Relaxed structures from a DFT study of N on C's site next to interstitial F in SiC (P63mc)

They can include metastable forms and reference structures, such as a clean host or a free molecule. Learned potentials proposed many of the starting structures, and made any amorphous part.

A periodic cell (C79FNSi80), relaxed in r2SCAN:
161
Lattice="-6.1558 10.6621 0 7.6947 -2.6655 -10.0771 -12.3115 -5.3311 0" pbc="T T T"
Si -3.079 -5.329 -10.076
Si -4.612 -2.665 -10.075
Si -4.63 2.658 -10.064
Si -1.535 2.657 -10.073
Si -3.083 5.338 -10.073
Si 0.004 5.333 -10.059
Si 4.617 -2.627 -10.047
Si 1.573 2.647 -10.047
C -6.157 -5.328 -8.192
C -3.078 -5.329 -8.185
C -7.693 -2.665 -8.188
C -4.613 -2.664 -8.184
C -1.537 -2.664 -8.187
C 1.541 -2.664 -8.189
C 4.618 -2.649 -8.167
C -9.237 0.001 -8.193
C -6.159 0.001 -8.192
C -3.076 0.003 -8.193
C 0.002 0.002 -8.189
C 3.08 0.002 -8.185
C -10.775 2.662 -8.196
C -7.697 2.664 -8.192
C -4.624 2.662 -8.178
C -1.537 2.664 -8.184
C 1.553 2.66 -8.166
C -6.154 5.332 -8.193
C -3.079 5.335 -8.184
C 0.004 5.334 -8.178
Si -4.622 -6.221 -7.565
Si -6.156 -3.554 -7.561
Si -3.074 -3.551 -7.551
Si 0.003 -3.555 -7.565
Si -7.696 -0.888 -7.56
Si -4.618 -0.883 -7.564
Si -1.539 -0.884 -7.565
Si 1.541 -0.886 -7.559
Si -9.236 1.778 -7.56
Si -6.16 1.776 -7.555
Si -3.08 1.778 -7.557
Si 0.003 1.778 -7.555
Si -7.692 4.44 -7.565
Si -4.618 4.442 -7.557
Si -1.54 4.443 -7.557
Si 1.542 4.441 -7.551
Si -3.076 7.112 -7.555
Si -0.002 7.113 -7.552
Si 4.617 -0.88 -7.546
Si 3.084 1.775 -7.545
C -7.698 -6.216 -5.657
C -9.234 -3.555 -5.655
C -6.162 -3.557 -5.674
C -10.773 -0.888 -5.658
C -7.697 -0.888 -5.663
C -4.619 -0.878 -5.677
C -1.537 -0.883 -5.665
C 1.539 -0.887 -5.663
C -12.314 1.776 -5.66
C -9.236 1.778 -5.664
C -6.159 1.777 -5.663
C -3.079 1.778 -5.662
C -0.001 1.78 -5.661
C -10.782 4.438 -5.677
C -7.688 4.437 -5.677
C -4.618 4.444 -5.662
C -1.541 4.443 -5.662
C -6.151 7.109 -5.665
C -3.077 7.108 -5.661
C -3.068 -3.548 -5.638
Si -4.636 -2.651 -5.055
Si -1.515 -2.651 -5.073
Si -9.233 5.307 -5.057
Si -9.233 -5.33 -5.033
Si -6.158 -5.331 -5.038
Si -10.772 -2.664 -5.037
Si -7.696 -2.666 -5.037
Si -9.234 0.001 -5.036
Si -6.158 0.003 -5.04
Si -3.083 0.002 -5.042
Si 0.004 0.008 -5.045
Si -13.85 2.667 -5.037
Si -10.776 2.665 -5.039
Si -7.694 2.664 -5.04
Si -4.619 2.666 -5.04
Si -1.541 2.667 -5.038
Si -6.158 5.328 -5.042
Si -3.078 5.331 -5.038
Si -0.001 5.331 -5.037
Si -4.609 7.998 -5.045
C -4.687 -2.627 -3.206
C -6.162 0.009 -3.151
C -3.069 -0.014 -3.155
C -0.004 0.002 -3.155
C -10.784 2.65 -3.151
C -7.69 2.655 -3.151
C -4.617 2.665 -3.15
C -12.322 5.325 -3.154
C -9.237 5.25 -3.207
C -6.163 5.347 -3.155
C -4.617 7.993 -3.155
N -7.58 8.064 -3.249
C -9.239 -5.333 -3.147
C -10.781 -2.667 -3.148
C -7.713 -2.667 -3.15
C -12.317 -0.006 -3.149
C -9.236 -0.002 -3.148
C -13.855 2.661 -3.149
C -1.542 2.663 -3.149
C -3.08 5.33 -3.149
Si -10.772 -4.44 -2.517
Si -7.696 -4.445 -2.519
Si -12.316 -1.779 -2.517
Si -9.242 -1.779 -2.518
Si -6.181 -1.765 -2.533
Si -3.113 -1.79 -2.498
Si -13.851 0.885 -2.517
Si -10.778 0.881 -2.519
Si -7.694 0.888 -2.518
Si -4.616 0.883 -2.516
Si -1.544 0.889 -2.516
Si -9.237 3.525 -2.534
Si -15.386 3.554 -2.518
Si -12.315 3.553 -2.519
Si -6.16 3.556 -2.516
Si -3.079 3.553 -2.518
Si -10.774 6.218 -2.532
Si -7.723 6.195 -2.498
Si -4.618 6.214 -2.516
Si -6.126 8.902 -2.543
F -9.128 7.168 -1.955
C -6.163 8.88 -0.652
C -10.776 -4.442 -0.623
C -12.309 -1.773 -0.623
C -9.236 -1.777 -0.623
C -6.161 -1.773 -0.631
C -13.845 0.886 -0.622
C -10.771 0.887 -0.624
C -7.694 0.888 -0.623
C -4.618 0.897 -0.621
C -1.536 0.902 -0.623
C -12.316 3.549 -0.623
C -9.232 3.547 -0.632
C -6.148 3.549 -0.62
C -15.392 3.552 -0.626
C -3.076 3.555 -0.624
C -13.858 6.217 -0.623
C -10.807 6.199 -0.604
C -7.624 6.184 -0.581
C -4.603 6.215 -0.622
C -9.228 8.963 -0.581
Si -13.848 -2.658 -0.001
Si -7.695 -2.666 -0.005
Si -15.381 -0.001 0.001
Si -9.233 0 -0.002
Si -6.155 0 -0.003
Si -0.006 0.002 -0.008
Si -13.852 2.663 -0.002
Si -10.772 2.666 -0.006
Si -7.694 2.665 -0.003
Si -4.615 2.666 0.001
Si -15.393 5.33 -0.002
Si -4.617 7.991 -0.007
